Relaxed structures: R-3m LiRhO2(10-14) on Fm-3m MgS(100)

4 cells of LiRhO2(10-14) on 5 of MgS(100), with [04-4-1] along [01-3]; the film is strained by −0.6% and −4.6% in the plane and +3.2% along its normal. The learned potential PET-MAD placed the film on the substrate, for up to three pairs of terminations. DFT then relaxed up to 6 Å on each side of the interface, with the rest of the substrate held and the rest of the film rigid, and the same atoms of each slab alone.

The interface (36 Li, 35 Mg, 72 O, 36 Rh and 35 S atoms), relaxed in r2SCAN+rVV10:
214
Lattice="3.6629 7.3259 0 -7.3259 3.6629 0 0 0 50.4" pbc="T T F"
S -1.833 1.828 7.492
S -5.496 5.491 7.492
S -1.833 5.491 7.492
S 1.83 5.491 7.492
S -1.833 9.153 7.492
Mg -3.666 3.662 7.675
Mg -0.003 3.662 7.675
Mg -3.666 7.325 7.675
Mg -0.003 7.325 7.675
Mg 3.66 7.325 7.675
Mg -1.832 1.831 10.103
Mg -5.495 5.494 10.103
Mg -1.832 5.494 10.103
Mg 1.831 5.494 10.103
Mg -1.832 9.156 10.103
S -3.664 3.66 10.183
S -0.001 3.66 10.183
S -3.664 7.323 10.183
S -0.001 7.323 10.183
S -3.664 10.986 10.183
Mg 0 0 12.747
S -1.832 1.831 12.747
Mg -3.663 3.663 12.747
Mg 0 3.663 12.747
S -5.494 5.494 12.747
S -1.832 5.494 12.747
S 1.831 5.494 12.747
Mg -3.663 7.326 12.747
Mg 0 7.326 12.747
S -1.832 9.157 12.747
S 0 0 15.337
Mg -1.832 1.831 15.337
S -3.663 3.663 15.337
S 0 3.663 15.337
Mg -5.494 5.494 15.337
Mg -1.832 5.494 15.337
Mg 1.831 5.494 15.337
S -3.663 7.326 15.337
S 0 7.326 15.337
Mg -1.832 9.157 15.337
Mg 0 0 17.927
S -1.832 1.831 17.927
Mg -3.663 3.663 17.927
Mg 0 3.663 17.927
S -5.494 5.494 17.927
S -1.832 5.494 17.927
S 1.831 5.494 17.927
Mg -3.663 7.326 17.927
Mg 0 7.326 17.927
S -1.832 9.157 17.927
S -3.652 7.33 20.444
S 0.003 0.012 20.537
Mg -1.809 1.821 20.5
S -3.646 3.655 20.509
Mg -5.527 5.508 20.541
Mg -1.832 5.456 20.517
Mg 1.848 5.54 20.53
Mg -1.805 9.164 20.547
S 0.004 3.71 20.6
S -0.001 7.282 20.589
Mg -3.695 7.382 22.871
S -1.885 1.821 23.112
Mg -3.759 3.601 23.091
S -5.468 5.604 23.063
S -1.812 9.102 23.076
Mg -7.202 3.822 23.288
S -1.98 5.439 23.271
S 1.951 5.585 23.288
Mg 0.038 7.293 23.276
Mg -0.09 3.656 23.366
O 0.041 0.642 25.3
O -0.681 3.542 25.368
Rh -1.706 1.726 25.452
Rh -2.485 4.575 25.557
Rh 2.745 6.174 25.566
O 0.931 7.256 25.628
Li 1.088 2.478 25.718
O -3.503 2.711 25.685
Li -5.503 3.458 25.848
Rh -3.463 7.203 25.811
O 1.935 4.35 25.92
O -4.371 5.333 25.886
Li 0.065 5.346 25.917
O -1.678 6.348 25.926
Li -0.977 8.217 25.889
O -2.763 9.042 25.906
O -1.762 1.681 27.559
O -2.644 4.388 27.625
O 2.769 6.311 27.638
Rh -3.576 2.615 27.762
Li -0.84 3.472 27.768
O -3.635 7.172 27.791
Rh 0.952 7.202 27.757
Li 0.006 0.758 27.875
Rh 1.91 4.439 27.907
Rh -4.46 5.338 27.886
Li -1.741 6.251 27.884
Li -2.72 9.072 27.861
O 1.034 2.592 27.998
O -5.397 3.54 27.965
O 0.093 5.346 27.974
O -0.854 8.134 27.959
O 0.887 7.158 29.834
O -3.691 2.567 29.856
Li -1.891 1.655 30.048
Rh 0.881 2.569 30.041
Rh -5.523 3.48 30.016
O 1.779 4.408 29.991
O -4.626 5.308 29.973
Rh -0.038 5.328 30.021
Rh -0.946 8.072 29.997
O -0.028 0.733 30.125
O -0.944 3.498 30.134
Li -2.801 4.385 30.077
O -1.868 6.245 30.121
Li 2.681 6.231 30.081
Li -3.729 7.141 30.122
O -2.777 8.977 30.124
O 0.752 2.531 32.078
O -5.659 3.446 32.078
O -0.164 5.278 32.078
O -1.08 8.025 32.078
Rh -0.152 0.702 32.184
Li -3.815 2.534 32.185
Rh -1.068 3.45 32.184
Li 1.679 4.366 32.185
Li -4.731 5.282 32.185
Rh -1.984 6.197 32.184
Li 0.764 7.113 32.185
Rh -2.899 8.944 32.184
O -1.973 1.621 32.289
O -2.889 4.369 32.289
O 2.606 6.2 32.289
O -3.805 7.116 32.289
O -0.28 0.661 34.246
O -1.196 3.408 34.246
O -2.111 6.155 34.246
O -3.027 8.902 34.246
Rh -2.099 1.58 34.353
Li 0.648 2.496 34.353
Li -5.762 3.412 34.353
Rh -3.015 4.327 34.353
Li -0.268 5.243 34.353
Rh 2.479 6.158 34.353
Rh -3.931 7.074 34.353
Li -1.184 7.99 34.353
O -3.92 2.499 34.457
O 1.574 4.33 34.457
O -4.836 5.246 34.457
O 0.659 7.077 34.457
O -2.227 1.538 36.414
O -3.143 4.285 36.414
O 2.352 6.116 36.414
O -4.059 7.032 36.414
Li -0.384 0.626 36.522
Rh -4.046 2.457 36.521
Li -1.299 3.373 36.522
Rh 1.448 4.288 36.521
Rh -4.962 5.204 36.521
Li -2.215 6.12 36.522
Rh 0.532 7.035 36.521
Li -3.131 8.868 36.522
O 0.543 2.46 36.625
O -5.867 3.376 36.625
O -0.373 5.207 36.625
O -1.289 7.955 36.625
Li -2.322 1.505 38.607
O -4.172 2.413 38.579
O 1.322 4.244 38.579
Li -3.238 4.252 38.607
O -5.088 5.16 38.579
Li 2.257 6.084 38.607
Li -4.154 7 38.607
O 0.407 6.991 38.579
Rh 0.412 2.415 38.68
Rh -5.998 3.331 38.68
Rh -0.504 5.162 38.68
Rh -1.419 7.909 38.68
O -0.498 0.584 38.759
O -1.414 3.331 38.759
O -2.33 6.078 38.759
O -3.246 8.826 38.759
O 0.257 2.361 40.721
O -6.154 3.277 40.721
O -0.659 5.109 40.721
O -1.575 7.856 40.721
Rh -0.638 0.538 40.852
Rh -1.553 3.285 40.852
Rh -2.469 6.032 40.852
Rh -3.385 8.779 40.852
O -2.436 1.462 41.043
Li -4.353 2.354 40.983
O -3.352 4.209 41.043
Li 1.141 4.186 40.983
Li -5.269 5.101 40.983
O 2.143 6.04 41.043
Li 0.225 6.933 40.983
O -4.268 6.956 41.043
O -0.707 0.514 42.909
O -1.623 3.261 42.909
O -2.538 6.008 42.909
O -3.454 8.755 42.909
Rh -2.572 1.419 43.02
O -4.353 2.352 42.999
Li 0.26 2.364 43.028
Li -6.15 3.28 43.028
Rh -3.488 4.167 43.02
O 1.141 4.183 42.999
O -5.269 5.099 42.999
Li -0.656 5.111 43.028
Rh 2.006 5.998 43.02
Rh -4.404 6.914 43.02
O 0.226 6.93 42.999
Li -1.571 7.859 43.028

The strained slab of R-3m LiRhO2(10-14) alone (36 Li, 72 O and 36 Rh atoms), relaxed in r2SCAN+rVV10:
144
Lattice="3.6629 7.3259 0 -7.3259 3.6629 0 0 0 30.72" pbc="T T F"
O 0.131 0.85 6.664
Rh -1.624 1.791 6.673
Li 1.032 2.678 6.687
Li -5.378 3.593 6.687
O -0.784 3.598 6.664
Rh -2.54 4.538 6.673
Li 0.117 5.425 6.687
O -1.7 6.345 6.665
Rh 2.955 6.37 6.673
Rh -3.455 7.285 6.673
Li -0.8 8.172 6.688
O -2.615 9.092 6.665
O -3.506 2.69 6.801
O 1.988 4.521 6.801
O -4.422 5.437 6.801
O 1.073 7.269 6.801
O -1.783 1.738 8.648
O -2.699 4.485 8.648
O 2.796 6.317 8.648
O -3.614 7.232 8.648
Li 0.124 0.848 8.726
Li -0.792 3.595 8.726
Li -1.708 6.343 8.726
Li -2.624 9.09 8.726
Rh -3.584 2.664 8.838
Rh 1.911 4.495 8.838
Rh -4.5 5.411 8.838
Rh 0.995 7.243 8.838
O 1.015 2.671 8.986
O -5.395 3.586 8.986
O 0.1 5.418 8.986
O -0.816 8.165 8.985
O -3.717 2.619 10.929
O 1.777 4.451 10.929
O -4.633 5.366 10.929
O 0.861 7.198 10.929
Rh 0.866 2.621 11.029
Rh -5.544 3.537 11.029
Rh -0.05 5.368 11.029
Rh -0.965 8.115 11.029
O -0.046 0.79 11.14
Li -1.907 1.697 11.12
O -0.962 3.538 11.14
Li -2.822 4.444 11.118
O -1.878 6.285 11.14
Li 2.672 6.276 11.118
Li -3.738 7.191 11.119
O -2.794 9.032 11.14
O 0.736 2.578 13.089
O -5.674 3.494 13.089
O -0.18 5.325 13.089
O -1.096 8.072 13.089
Rh -0.168 0.749 13.195
Li -3.831 2.582 13.196
Rh -1.084 3.497 13.195
Li 1.664 4.413 13.196
Li -4.747 5.329 13.196
Rh -1.999 6.244 13.195
Li 0.748 7.16 13.196
Rh -2.915 8.991 13.195
O -1.989 1.669 13.299
O -2.904 4.416 13.299
O 2.59 6.247 13.299
O -3.82 7.163 13.299
O -0.296 0.708 15.257
O -1.211 3.455 15.257
O -2.127 6.202 15.257
O -3.043 8.949 15.257
Rh -2.115 1.627 15.363
Li 0.632 2.543 15.364
Li -5.778 3.459 15.364
Rh -3.031 4.374 15.363
Li -0.284 5.29 15.364
Rh 2.464 6.205 15.363
Rh -3.946 7.121 15.363
Li -1.199 8.037 15.364
O -3.936 2.546 15.467
O 1.559 4.377 15.467
O -4.851 5.293 15.467
O 0.643 7.124 15.467
O -2.243 1.585 17.425
O -3.159 4.332 17.425
O 2.336 6.164 17.425
O -4.074 7.079 17.425
Li -0.399 0.673 17.532
Rh -4.062 2.504 17.531
Li -1.315 3.42 17.532
Rh 1.432 4.335 17.531
Rh -4.978 5.251 17.531
Li -2.231 6.167 17.532
Rh 0.517 7.082 17.531
Li -3.146 8.915 17.532
O 0.527 2.507 17.636
O -5.883 3.423 17.636
O -0.388 5.254 17.636
O -1.304 8.002 17.636
Li -2.338 1.552 19.618
O -4.188 2.46 19.59
Li -3.253 4.299 19.618
O 1.306 4.291 19.59
O -5.104 5.207 19.59
Li 2.241 6.131 19.618
Li -4.169 7.047 19.618
O 0.391 7.038 19.59
Rh 0.396 2.462 19.691
Rh -6.014 3.378 19.691
Rh -0.519 5.209 19.691
Rh -1.435 7.956 19.691
O -0.514 0.631 19.77
O -1.43 3.378 19.77
O -2.346 6.126 19.77
O -3.261 8.873 19.77
O 0.241 2.409 21.732
O -6.169 3.324 21.732
O -0.675 5.156 21.732
O -1.591 7.903 21.732
Rh -0.653 0.585 21.862
Rh -1.569 3.332 21.862
Rh -2.485 6.079 21.862
Rh -3.401 8.826 21.862
Li -4.369 2.401 21.994
Li 1.125 4.233 21.994
Li -5.285 5.148 21.994
Li 0.21 6.98 21.994
O -2.452 1.509 22.054
O -3.368 4.256 22.054
O 2.127 6.088 22.054
O -4.283 7.003 22.054
O -0.723 0.561 23.919
O -1.638 3.308 23.919
O -2.554 6.055 23.919
O -3.47 8.802 23.919
Rh -2.588 1.466 24.031
O -4.369 2.399 24.01
Li 0.244 2.411 24.038
Li -6.166 3.327 24.038
Rh -3.504 4.214 24.031
O 1.126 4.23 24.01
O -5.285 5.146 24.01
Li -0.671 5.158 24.038
Rh 1.991 6.045 24.031
Rh -4.42 6.961 24.031
O 0.21 6.977 24.01
Li -1.587 7.906 24.038
